Relaxed structures: Pbcn MgNb2O6(110) on Imm2 SrSi6N8(010)

1 cell of MgNb2O6(110) on 2 of SrSi6N8(010), with [001] along [001]; the film is strained by +3.1% and −4.1% in the plane and +0.5% along its normal. The learned potential PET-MAD placed the film on the substrate, for up to three pairs of terminations. DFT then relaxed up to 6 Å on each side of the interface, with the rest of the substrate held and the rest of the film rigid, and the same atoms of each slab alone.

The strained slab of Pbcn MgNb2O6(110) alone (16 Mg, 32 Nb and 96 O atoms), relaxed in r2SCAN+rVV10:
144
Lattice="4.8067 0 0 0 15.7263 0 0 0 34.56" pbc="T T F"
O 4.087 6.915 6.788
O 1.273 14.777 6.79
O 3.593 4.112 7.57
O 1.767 11.975 7.571
O 4.204 1.18 7.665
Nb 4.78 5.532 7.692
O 1.156 9.044 7.665
Nb 0.58 13.393 7.694
Mg 2.623 7.752 7.817
Mg 2.737 15.615 7.818
O 1.782 5.995 8.149
O 3.578 13.857 8.152
O 1.076 3.541 8.62
O 4.284 11.405 8.62
Nb 0.174 1.868 9.102
Nb 0.379 9.731 9.102
O 1.798 0.87 9.27
O 3.562 8.734 9.27
Nb 2.591 4.462 9.399
O 4.128 5.834 9.443
Nb 2.77 12.326 9.402
O 1.232 13.696 9.444
O 3.494 2.883 10.047
O 1.865 10.746 10.049
O 4.193 0.376 10.343
O 1.167 8.24 10.343
O 1.886 5.235 10.899
O 3.474 13.099 10.901
Mg 0.304 6.477 11.109
Mg 0.25 14.342 11.11
Nb 2.631 1.07 11.205
Nb 2.729 8.932 11.205
O 1.091 2.364 11.258
O 4.268 10.227 11.258
O 3.463 7.412 11.825
O 1.897 15.276 11.827
O 4.316 4.783 12.158
O 1.044 12.645 12.16
O 3.526 1.937 12.697
O 1.832 9.794 12.699
Nb 0.266 3.271 12.767
Nb 0.289 11.132 12.768
Mg 2.674 5.712 12.874
Mg 2.688 13.574 12.877
O 1.054 6.912 12.991
O 4.308 14.779 12.99
O 1.862 3.914 13.566
O 3.497 11.774 13.565
O 1.129 1.403 13.955
O 4.229 9.261 13.951
Nb 0.276 7.591 14.469
Nb 0.28 15.455 14.47
O 3.499 6.529 14.585
O 1.864 14.391 14.585
O 4.267 3.473 14.667
O 1.092 11.334 14.668
Nb 2.685 2.407 14.786
Nb 2.677 10.271 14.784
O 3.532 0.734 15.301
O 1.83 8.599 15.3
O 1.096 6.089 15.691
O 4.267 13.952 15.689
O 1.902 3.082 16.264
O 3.457 10.945 16.264
Mg 0.285 4.288 16.377
Mg 0.27 12.149 16.38
Nb 2.695 6.73 16.486
Nb 2.667 14.591 16.486
O 1.122 0.2 16.555
O 4.239 8.067 16.556
O 3.452 5.22 17.105
O 1.909 13.082 17.107
O 4.311 2.595 17.447
O 1.048 10.458 17.451
O 1.832 7.611 18.002
O 3.526 15.48 17.999
Nb 0.266 1.087 18.07
Nb 0.289 8.948 18.07
Mg 2.674 3.528 18.177
Mg 2.688 11.39 18.179
O 1.054 4.729 18.293
O 4.308 12.596 18.292
O 1.862 1.73 18.868
O 3.497 9.591 18.868
O 4.229 7.077 19.254
O 1.129 14.946 19.258
Nb 0.276 5.408 19.772
Nb 0.28 13.272 19.772
O 3.499 4.346 19.888
O 1.864 12.208 19.888
O 4.267 1.289 19.97
O 1.092 9.15 19.971
Nb 2.685 0.224 20.088
Nb 2.677 8.087 20.087
O 1.83 6.415 20.603
O 3.532 14.277 20.604
O 1.096 3.905 20.993
O 4.267 11.768 20.991
O 1.902 0.898 21.566
O 3.457 8.761 21.567
Mg 0.285 2.105 21.68
Mg 0.27 9.966 21.682
Nb 2.695 4.547 21.789
Nb 2.667 12.408 21.789
O 4.239 5.883 21.858
O 1.122 13.743 21.858
O 3.444 3.028 22.391
O 1.918 10.89 22.392
O 4.302 0.407 22.725
O 1.057 8.27 22.728
O 1.867 5.459 23.29
Nb 0.324 6.751 23.348
O 3.495 13.322 23.288
Nb 0.229 14.615 23.346
Mg 2.653 1.341 23.437
Mg 2.707 9.205 23.437
O 1.068 2.576 23.66
O 4.294 10.44 23.659
O 3.568 7.443 24.21
O 1.792 15.306 24.211
O 4.265 4.927 24.505
O 1.096 12.791 24.508
O 3.638 1.971 25.102
O 1.724 9.832 25.104
Nb 0.373 3.364 25.157
Nb 0.181 11.226 25.157
O 1.151 6.945 25.29
O 4.209 14.81 25.289
Nb 2.78 5.962 25.442
Nb 2.58 13.827 25.445
O 1.88 4.287 25.915
O 3.482 12.151 25.916
O 1.171 1.827 26.435
O 4.19 9.691 26.436
Mg 0.335 0.057 26.754
Nb 2.993 2.257 26.846
Mg 0.217 7.919 26.753
Nb 2.366 10.117 26.849
O 3.554 6.634 26.889
O 1.804 14.497 26.89
O 4.155 3.693 26.989
O 1.207 11.554 26.993
O 3.683 0.891 27.787
O 1.677 8.75 27.788
